Relaxed surfaces of SrCu7O12 (Im-3)

Miller indices refer to the conventional cell with roughly a = 7.4 Å. A slab's termination, or an adsorbate's site, needn't be the most stable one. Unless it was free, the lattice is the bulk crystal's, which may come from another functional.

A (110) slab with O2H added as an adsorbate (Cu28HO50Sr4), relaxed in RPBE with the first 40 atoms held:
83
Lattice="7.4511 0 0 0 10.5374 0 0 0 25.1927" pbc="T T F"
O 1.379 4.11 6.484
O 6.072 4.11 6.484
O 2.346 9.379 6.484
O 5.105 9.379 6.484
O 3.726 2.717 6.64
O 0 7.986 6.64
Cu 0 5.096 7.284
Sr 3.726 5.133 7.268
Sr 0 10.402 7.268
Cu 3.726 10.364 7.284
Cu 1.92 2.591 7.416
Cu 5.531 2.591 7.416
Cu 1.805 7.859 7.416
Cu 5.646 7.859 7.416
O 0 2.393 8.048
O 3.726 7.662 8.048
O 2.31 0.849 8.065
O 5.141 0.849 8.065
O 1.416 6.118 8.065
O 6.035 6.118 8.065
O 2.435 3.648 9.098
O 5.016 3.648 9.098
O 1.291 8.916 9.098
O 6.16 8.916 9.098
O 0 0.745 9.942
O 3.726 6.013 9.942
Cu 1.863 0 10
Cu 5.588 0 10
Cu 0 2.634 10
Cu 3.726 2.634 10
Cu 1.863 5.269 10
Cu 5.588 5.269 10
Cu 0 7.903 10
Cu 3.726 7.903 10
O 0 4.524 10.058
O 3.726 9.793 10.058
O 2.43 1.661 10.974
O 5.021 1.661 10.974
O 1.295 6.929 10.974
O 6.156 6.929 10.974
O 2.32 4.39 11.812
O 5.127 4.362 11.832
O 1.403 9.664 11.802
O 6.063 9.654 11.822
O 7.438 2.783 11.915
O 3.739 8.043 11.901
Cu 0.003 0.104 12.626
Cu 1.867 2.685 12.613
Cu 3.73 5.355 12.621
Cu 1.866 7.958 12.607
Sr 3.746 0.049 12.707
Cu 5.582 2.671 12.675
Sr 7.442 5.318 12.727
Cu 5.601 7.948 12.682
O 3.729 2.595 13.442
O 0.011 7.87 13.434
O 1.366 1.065 13.484
O 2.391 6.34 13.483
O 5.106 6.259 13.529
O 6.112 1.034 13.57
O 1.258 3.802 14.514
O 5.049 8.911 14.511
O 2.436 9.041 14.495
O 6.072 3.657 14.722
Cu 3.44 2.578 15.328
Cu 0.321 7.865 15.309
Cu 3.651 7.913 15.345
Cu 1.879 0.071 15.397
Cu 0.099 2.715 15.444
Cu 1.853 5.345 15.442
Cu 5.386 5.303 15.384
Cu 5.711 10.5 15.359
O 3.769 0.7 15.516
O 0.048 6.037 15.471
O 0.142 9.709 15.633
O 3.541 4.427 15.677
O 1.589 1.795 16.157
O 4.846 6.826 16.212
O 2.212 7.044 16.193
O 6.431 1.456 16.505
O 5.414 2.242 17.193
H 4.14 0.971 17.702
O 4.867 1.406 18.21

A (110) slab with O2H added as an adsorbate (Cu28HO50Sr4), relaxed in RPBE with the first 40 atoms held:
83
Lattice="7.4511 0 0 0 10.5374 0 0 0 25.1927" pbc="T T F"
O 1.379 4.11 6.484
O 6.072 4.11 6.484
O 2.346 9.379 6.484
O 5.105 9.379 6.484
O 3.726 2.717 6.64
O 0 7.986 6.64
Cu 0 5.096 7.284
Sr 3.726 5.133 7.268
Sr 0 10.402 7.268
Cu 3.726 10.364 7.284
Cu 1.92 2.591 7.416
Cu 5.531 2.591 7.416
Cu 1.805 7.859 7.416
Cu 5.646 7.859 7.416
O 0 2.393 8.048
O 3.726 7.662 8.048
O 2.31 0.849 8.065
O 5.141 0.849 8.065
O 1.416 6.118 8.065
O 6.035 6.118 8.065
O 2.435 3.648 9.098
O 5.016 3.648 9.098
O 1.291 8.916 9.098
O 6.16 8.916 9.098
O 0 0.745 9.942
O 3.726 6.013 9.942
Cu 1.863 0 10
Cu 5.588 0 10
Cu 0 2.634 10
Cu 3.726 2.634 10
Cu 1.863 5.269 10
Cu 5.588 5.269 10
Cu 0 7.903 10
Cu 3.726 7.903 10
O 0 4.524 10.058
O 3.726 9.793 10.058
O 2.43 1.661 10.974
O 5.021 1.661 10.974
O 1.295 6.929 10.974
O 6.156 6.929 10.974
O 2.339 4.37 11.808
O 5.146 4.353 11.828
O 1.392 9.663 11.794
O 6.064 9.663 11.817
O 7.448 2.763 11.916
O 3.726 8.036 11.89
Cu 0.009 0.106 12.631
Cu 3.742 5.341 12.616
Cu 5.597 7.939 12.649
Cu 1.857 7.957 12.618
Sr 3.74 0.053 12.698
Cu 1.878 2.685 12.654
Cu 5.604 2.661 12.666
Sr 0.007 5.301 12.702
O 0.001 7.843 13.431
O 1.379 1.04 13.506
O 3.756 2.592 13.466
O 2.383 6.317 13.474
O 5.12 6.266 13.487
O 6.138 1.046 13.593
O 4.992 8.892 14.393
O 1.339 3.744 14.492
O 2.397 8.994 14.467
O 6.116 3.659 14.781
Cu 1.817 0.049 15.337
Cu 3.78 2.609 15.327
Cu 0.193 7.819 15.32
Cu 3.667 7.883 15.3
Cu 5.662 10.396 15.337
O 3.794 0.668 15.364
Cu 0.123 2.705 15.445
Cu 1.932 5.334 15.358
Cu 5.511 5.343 15.402
O 3.71 4.538 15.463
O 0.032 5.985 15.499
O 0.037 9.641 15.649
O 1.37 1.602 16.244
O 4.967 6.91 16.177
O 2.293 6.977 16.17
O 6.252 1.444 16.504
O 4.003 2.627 17.235
H 3.436 1.88 17.525
O 5.656 1.734 17.59

A (110) slab with O2H added as an adsorbate (Cu28HO50Sr4), relaxed in RPBE with the first 40 atoms held:
83
Lattice="7.4511 0 0 0 10.5374 0 0 0 25.1927" pbc="T T F"
O 1.379 4.11 6.484
O 6.072 4.11 6.484
O 2.346 9.379 6.484
O 5.105 9.379 6.484
O 3.726 2.717 6.64
O 0 7.986 6.64
Cu 0 5.096 7.284
Sr 3.726 5.133 7.268
Sr 0 10.402 7.268
Cu 3.726 10.364 7.284
Cu 1.92 2.591 7.416
Cu 5.531 2.591 7.416
Cu 1.805 7.859 7.416
Cu 5.646 7.859 7.416
O 0 2.393 8.048
O 3.726 7.662 8.048
O 2.31 0.849 8.065
O 5.141 0.849 8.065
O 1.416 6.118 8.065
O 6.035 6.118 8.065
O 2.435 3.648 9.098
O 5.016 3.648 9.098
O 1.291 8.916 9.098
O 6.16 8.916 9.098
O 0 0.745 9.942
O 3.726 6.013 9.942
Cu 1.863 0 10
Cu 5.588 0 10
Cu 0 2.634 10
Cu 3.726 2.634 10
Cu 1.863 5.269 10
Cu 5.588 5.269 10
Cu 0 7.903 10
Cu 3.726 7.903 10
O 0 4.524 10.058
O 3.726 9.793 10.058
O 2.43 1.661 10.974
O 5.021 1.661 10.974
O 1.295 6.929 10.974
O 6.156 6.929 10.974
O 2.315 4.388 11.794
O 5.111 4.353 11.8
O 6.061 9.645 11.817
O 1.401 9.659 11.802
O 7.437 2.768 11.905
O 3.738 8.036 11.899
Cu 7.448 0.096 12.621
Cu 1.862 2.681 12.603
Cu 3.726 5.354 12.589
Cu 1.863 7.952 12.604
Sr 3.735 0.041 12.709
Cu 5.58 2.67 12.691
Sr 7.445 5.308 12.733
Cu 5.6 7.939 12.685
O 0.003 7.863 13.437
O 1.352 1.061 13.482
O 3.734 2.588 13.451
O 5.107 6.232 13.516
O 2.404 6.336 13.475
O 6.105 1.01 13.578
O 6.124 3.691 14.526
O 1.288 3.764 14.488
O 5.013 8.89 14.476
O 2.391 8.995 14.511
Cu 3.295 2.488 15.293
Cu 5.23 5.205 15.297
Cu 0.373 7.829 15.305
Cu 3.641 7.879 15.331
Cu 5.705 10.444 15.328
Cu 1.827 0.033 15.41
O 3.676 0.657 15.444
Cu 0.069 2.695 15.39
Cu 1.877 5.301 15.443
O 0.138 6.017 15.419
O 3.502 4.32 15.738
O 0.119 9.664 15.674
O 1.521 1.768 16.183
O 4.809 6.739 16.165
O 2.231 7.003 16.219
O 6.204 1.596 16.325
O 6.495 1.323 17.701
O 5.756 2.275 18.504
H 4.874 1.846 18.56

A (110) slab with C added as an adsorbate (CCu28O48Sr4), relaxed in RPBE with the first 54 atoms held:
81
Lattice="7.4511 0 0 0 10.5374 0 0 0 25.1927" pbc="T T F"
O 1.379 4.11 6.484
O 6.072 4.11 6.484
O 2.346 9.379 6.484
O 5.105 9.379 6.484
O 3.726 2.716 6.64
O 0 7.985 6.64
Cu 0 5.095 7.284
Sr 3.726 5.132 7.267
Sr 0 10.401 7.267
Cu 3.726 10.364 7.284
Cu 1.92 2.59 7.416
Cu 5.531 2.59 7.416
Cu 1.805 7.859 7.416
Cu 5.646 7.859 7.416
O 0 2.393 8.048
O 3.726 7.662 8.048
O 2.31 0.849 8.066
O 5.141 0.849 8.066
O 1.416 6.118 8.066
O 6.035 6.118 8.066
O 2.435 3.648 9.098
O 5.016 3.648 9.098
O 1.291 8.916 9.098
O 6.16 8.916 9.098
O 0 0.745 9.942
O 3.726 6.013 9.942
Cu 1.863 0 10
Cu 5.588 0 10
Cu 0 2.634 10
Cu 3.726 2.634 10
Cu 1.863 5.269 10
Cu 5.588 5.269 10
Cu 0 7.903 10
Cu 3.726 7.903 10
O 0 4.524 10.058
O 3.726 9.793 10.058
O 2.43 1.661 10.974
O 5.021 1.661 10.974
O 1.295 6.929 10.974
O 6.156 6.929 10.974
O 2.348 4.353 11.719
O 5.103 4.353 11.719
O 1.377 9.622 11.719
O 6.074 9.622 11.719
O 0 2.692 11.89
O 3.726 7.961 11.89
Cu 0 0 12.635
Sr 3.726 0 12.635
Cu 1.863 2.634 12.635
Cu 5.588 2.634 12.635
Sr 0 5.269 12.635
Cu 3.726 5.269 12.635
Cu 1.863 7.903 12.635
Cu 5.588 7.903 12.635
O 3.726 2.482 13.364
O 2.353 6.189 13.497
O 5.098 6.189 13.497
O 0 7.789 13.456
O 1.242 0.986 13.715
O 6.209 0.986 13.715
O 2.466 8.8 14.405
O 4.985 8.8 14.405
Cu 0 2.25 14.466
O 1.429 3.421 14.612
O 6.022 3.421 14.612
Cu 3.726 2.492 15.249
Cu 3.726 7.631 15.226
Cu 1.908 5.088 15.412
Cu 5.543 5.088 15.412
O 0 5.702 15.39
Cu 0 7.544 15.385
O 3.726 0.635 15.576
Cu 2.084 10.177 15.613
Cu 5.367 10.177 15.613
O 3.726 4.295 15.673
O 0 9.6 15.885
O 2.335 6.748 16.123
O 5.116 6.748 16.123
C 0 0.05 16.828
O 1.142 0.505 17.156
O 6.309 0.505 17.156

A (110) slab with C added as an adsorbate (CCu28O48Sr4), relaxed in RPBE with the first 56 atoms held:
81
Lattice="7.4511 0 0 0 10.5374 0 0 0 25.1927" pbc="T T F"
O 1.318 1.561 6.545
O 6.133 1.561 6.545
O 2.408 6.83 6.545
O 5.043 6.83 6.545
O 3.726 4.342 7.077
O 0 9.611 7.077
O 3.726 0.673 7.263
O 0 5.942 7.263
Cu 3.726 2.519 7.417
Cu 0 2.558 7.387
Cu 1.951 5.241 7.371
Cu 5.5 5.241 7.371
Cu 0 7.788 7.417
Cu 3.726 7.827 7.387
Cu 1.775 10.51 7.371
Cu 5.676 10.51 7.371
O 1.299 3.654 8.231
O 6.152 3.654 8.231
O 2.427 8.922 8.231
O 5.024 8.922 8.231
O 1.37 0.947 9.195
O 6.081 0.947 9.195
O 2.356 6.216 9.195
O 5.095 6.216 9.195
O 3.726 2.576 9.314
O 0 7.845 9.314
Cu 0 0 10.058
Sr 3.726 0 10.058
Cu 1.863 2.634 10.058
Cu 5.588 2.634 10.058
Sr 0 5.269 10.058
Cu 3.726 5.269 10.058
Cu 1.863 7.903 10.058
Cu 5.588 7.903 10.058
O 0 2.692 10.803
O 3.726 7.961 10.803
O 2.348 4.353 10.974
O 5.103 4.353 10.974
O 1.377 9.622 10.974
O 6.074 9.622 10.974
O 2.43 1.661 11.719
O 5.021 1.661 11.719
O 1.295 6.929 11.719
O 6.156 6.929 11.719
O 0 4.524 12.635
O 3.726 9.793 12.635
Cu 1.863 0 12.693
Cu 5.588 0 12.693
Cu 0 2.634 12.693
Cu 3.726 2.634 12.693
Cu 1.863 5.269 12.693
Cu 5.588 5.269 12.693
Cu 0 7.903 12.693
Cu 3.726 7.903 12.693
O 0 0.745 12.751
O 3.726 6.013 12.751
O 1.292 8.898 13.612
O 6.159 8.898 13.612
O 2.384 3.557 13.676
O 5.067 3.557 13.676
O 2.357 0.716 14.614
O 5.094 0.716 14.614
O 1.762 6.066 14.606
O 5.689 6.066 14.606
O 3.726 7.803 14.632
Cu 0 5.956 14.738
Cu 1.97 7.823 15.322
Cu 5.481 7.823 15.322
Sr 3.726 4.935 15.422
Sr 0 10.171 15.419
O 0 2.276 15.52
Cu 2.088 2.321 15.497
Cu 5.363 2.321 15.497
Cu 3.726 10.234 15.455
O 0 7.478 15.907
O 3.726 2.57 16.285
O 2.315 9.317 16.317
O 5.136 9.317 16.317
C 0 3.336 16.363
O 1.148 3.774 16.693
O 6.303 3.774 16.693

A (110) slab with H2O added as an adsorbate (Cu28H2O49Sr4, net moment 2.4 μB), relaxed in r2SCAN with the first 40 atoms held:
83
Lattice="7.2595 0 0 0 10.2664 0 0 0 24.9453" pbc="T T F"
O 6.136 1.448 6.523
O 1.491 1.642 6.537
O 4.754 6.582 6.523
O 2.139 6.775 6.537
O 3.437 4.215 7.043
O 0.193 9.348 7.043
Cu 1.8 5.102 7.317
Cu 1.829 10.236 7.317
O 3.582 0.624 7.351
Cu 3.289 2.414 7.405
Cu 0.073 2.492 7.388
Cu 5.231 5.049 7.401
O 0.047 5.757 7.351
Cu 0.341 7.548 7.405
Cu 3.557 7.625 7.388
Cu 5.658 10.182 7.401
O 5.938 3.455 8.182
O 1.247 3.57 8.248
O 4.951 8.588 8.182
O 2.383 8.703 8.248
O 1.304 0.942 9.107
O 5.913 0.886 9.099
O 4.976 6.02 9.099
O 2.326 6.075 9.107
O 3.63 2.52 9.241
O 0 7.653 9.241
Cu 0 0 9.963
Sr 3.63 0 9.963
Cu 1.815 2.567 9.963
Cu 5.445 2.567 9.963
Sr 0 5.133 9.963
Cu 3.63 5.133 9.963
Cu 1.815 7.7 9.963
Cu 5.445 7.7 9.963
O 0 2.613 10.684
O 3.63 7.746 10.684
O 2.292 4.234 10.862
O 4.967 4.234 10.862
O 1.338 9.367 10.862
O 5.922 9.367 10.862
O 2.366 1.606 11.593
O 4.902 1.613 11.587
O 1.264 6.741 11.596
O 5.988 6.744 11.59
Cu 1.814 0.017 12.535
Cu 5.439 0.018 12.543
Cu 0.011 2.543 12.547
Cu 3.631 2.621 12.451
O 0.008 4.397 12.524
Cu 1.822 5.15 12.54
Cu 5.446 5.151 12.539
Cu 3.613 7.681 12.54
Cu 7.257 7.748 12.461
O 3.622 9.538 12.518
O 0.004 0.707 12.592
O 3.627 5.846 12.591
O 2.372 3.555 13.387
O 4.89 3.552 13.398
O 1.254 8.697 13.391
O 5.998 8.672 13.425
O 5.008 0.836 14.34
O 1.385 5.968 14.347
O 5.907 5.962 14.308
O 2.258 0.837 14.352
O 0.008 2.373 14.425
O 3.606 7.534 14.4
Cu 1.876 2.536 15.014
Cu 5.384 2.545 15
Cu 1.773 7.665 15.014
Cu 5.526 7.659 15.002
Cu 0.01 4.955 15.113
Cu 3.633 10.103 15.132
Sr 0.004 10.162 15.2
Sr 3.645 5.068 15.274
O 3.641 2.629 15.765
O 0.03 7.751 15.777
O 1.355 4.012 15.938
O 5.926 4.014 15.934
O 2.293 9.144 15.953
O 4.97 9.167 15.971
H 4.374 7.802 16.988
O 4.448 6.819 17.083
H 5.191 6.667 17.677

A (110) slab with H2O added as an adsorbate (Cu28H2O49Sr4, net moment 2.2 μB), relaxed in r2SCAN with the first 40 atoms held:
83
Lattice="7.2595 0 0 0 10.2664 0 0 0 24.9453" pbc="T T F"
O 1.35 4.011 6.5
O 5.912 4.015 6.502
O 2.279 9.144 6.5
O 4.977 9.149 6.502
O 3.634 2.621 6.671
O 7.256 7.754 6.671
Sr 3.628 5.031 7.243
Sr 0.002 10.164 7.243
Cu 0.001 4.96 7.313
Cu 3.629 10.094 7.313
Cu 1.861 2.527 7.418
Cu 5.385 2.535 7.428
Cu 1.769 7.66 7.418
Cu 5.504 7.669 7.428
O 0.002 2.382 8.026
O 3.628 7.515 8.026
O 2.259 0.835 8.098
O 4.999 0.831 8.109
O 1.37 5.968 8.098
O 5.89 5.964 8.109
O 2.368 3.549 9.033
O 4.891 3.54 9.022
O 1.262 8.682 9.033
O 5.999 8.673 9.022
Cu 1.815 0 9.916
Cu 5.445 0 9.916
O 0 0.721 9.87
Cu 0 2.567 9.916
Cu 3.63 2.567 9.916
Cu 1.815 5.133 9.916
Cu 5.445 5.133 9.916
O 3.63 5.854 9.87
Cu 0 7.7 9.916
Cu 3.63 7.7 9.916
O 0 4.412 9.963
O 3.63 9.545 9.963
O 2.358 1.621 10.862
O 4.902 1.621 10.862
O 1.272 6.754 10.862
O 5.987 6.754 10.862
O 4.976 4.227 11.603
O 2.27 4.253 11.605
O 1.347 9.392 11.602
O 5.913 9.368 11.607
O 7.249 2.66 11.772
O 3.634 7.798 11.757
Cu 7.255 0.047 12.446
Cu 1.805 2.593 12.443
Cu 3.629 5.188 12.417
Cu 1.817 7.731 12.441
Sr 3.646 0.024 12.518
Cu 5.441 2.575 12.536
Sr 7.25 5.149 12.531
Cu 5.444 7.719 12.507
O 3.619 2.538 13.223
O 7.253 7.66 13.231
O 1.299 0.993 13.309
O 4.966 6.04 13.336
O 2.334 6.123 13.303
O 5.927 0.873 13.412
O 1.267 3.597 14.219
O 4.91 8.633 14.192
O 2.377 8.739 14.164
O 5.932 3.493 14.291
Cu 3.283 2.469 15.04
Cu 0.409 7.557 15.033
Cu 3.555 7.659 15.024
Cu 1.839 0.005 15.102
O 3.568 0.692 15.081
Cu 0.073 2.536 15.071
Cu 1.816 5.136 15.139
Cu 5.217 5.12 15.06
O 0.068 5.778 15.115
Cu 5.638 10.19 15.102
O 3.453 4.268 15.418
O 0.258 9.363 15.393
O 1.466 1.657 15.919
O 4.78 6.678 15.928
O 2.139 6.825 15.906
O 6.19 1.494 15.99
H 5.254 8.268 16.755
O 5.2 9.238 16.91
H 5.928 9.466 17.5

A (110) slab with NH3 added as an adsorbate (Cu28H3NO48Sr4, net moment 2.2 μB), relaxed in r2SCAN with the first 40 atoms held:
84
Lattice="7.2595 0 0 0 10.2664 0 0 0 24.9453" pbc="T T F"
O 1.35 4.011 6.5
O 5.912 4.015 6.502
O 2.279 9.144 6.5
O 4.977 9.149 6.502
O 3.634 2.621 6.671
O 7.256 7.754 6.671
Sr 3.628 5.031 7.243
Sr 0.002 10.164 7.243
Cu 0.001 4.96 7.313
Cu 3.629 10.094 7.313
Cu 1.861 2.527 7.418
Cu 5.385 2.535 7.428
Cu 1.769 7.66 7.418
Cu 5.504 7.669 7.428
O 0.002 2.382 8.026
O 3.628 7.515 8.026
O 2.259 0.835 8.098
O 4.999 0.831 8.109
O 1.37 5.968 8.098
O 5.89 5.964 8.109
O 2.368 3.549 9.033
O 4.891 3.54 9.022
O 1.262 8.682 9.033
O 5.999 8.673 9.022
Cu 1.815 0 9.916
Cu 5.445 0 9.916
O 0 0.721 9.87
Cu 0 2.567 9.916
Cu 3.63 2.567 9.916
Cu 1.815 5.133 9.916
Cu 5.445 5.133 9.916
O 3.63 5.854 9.87
Cu 0 7.7 9.916
Cu 3.63 7.7 9.916
O 0 4.412 9.963
O 3.63 9.545 9.963
O 2.358 1.621 10.862
O 4.902 1.621 10.862
O 1.272 6.754 10.862
O 5.987 6.754 10.862
O 4.978 4.235 11.61
O 2.283 4.26 11.602
O 1.361 9.386 11.604
O 5.915 9.359 11.6
O 7.255 2.667 11.759
O 3.641 7.792 11.772
Cu 0.001 0.057 12.413
Cu 1.814 2.599 12.44
Cu 1.825 7.726 12.441
Sr 3.64 0.018 12.527
Cu 5.447 2.588 12.51
Cu 3.636 5.177 12.452
Sr 7.242 5.156 12.522
Cu 5.45 7.703 12.538
O 3.638 2.528 13.231
O 0.011 7.665 13.228
O 5.924 0.908 13.331
O 1.294 0.993 13.303
O 2.332 6.127 13.311
O 4.963 5.994 13.425
O 5.976 3.492 14.207
O 1.255 3.607 14.164
O 2.363 8.737 14.211
O 4.956 8.632 14.28
Cu 3.232 2.427 15.034
Cu 0.081 2.517 15.018
Cu 0.37 7.598 15.043
Cu 1.821 0.006 15.14
O 3.564 0.648 15.11
Cu 1.806 5.139 15.1
Cu 5.262 5.076 15.126
O 0.073 5.819 15.105
Cu 3.556 7.688 15.07
Cu 5.695 10.238 15.051
O 3.38 4.228 15.401
O 0.193 9.394 15.425
O 6.138 1.513 15.923
O 1.496 1.694 15.914
O 2.165 6.803 15.923
O 4.728 6.695 15.986
H 5.684 3.273 16.922
N 5.65 4.293 16.958
H 6.52 4.66 17.327
H 4.883 4.589 17.551
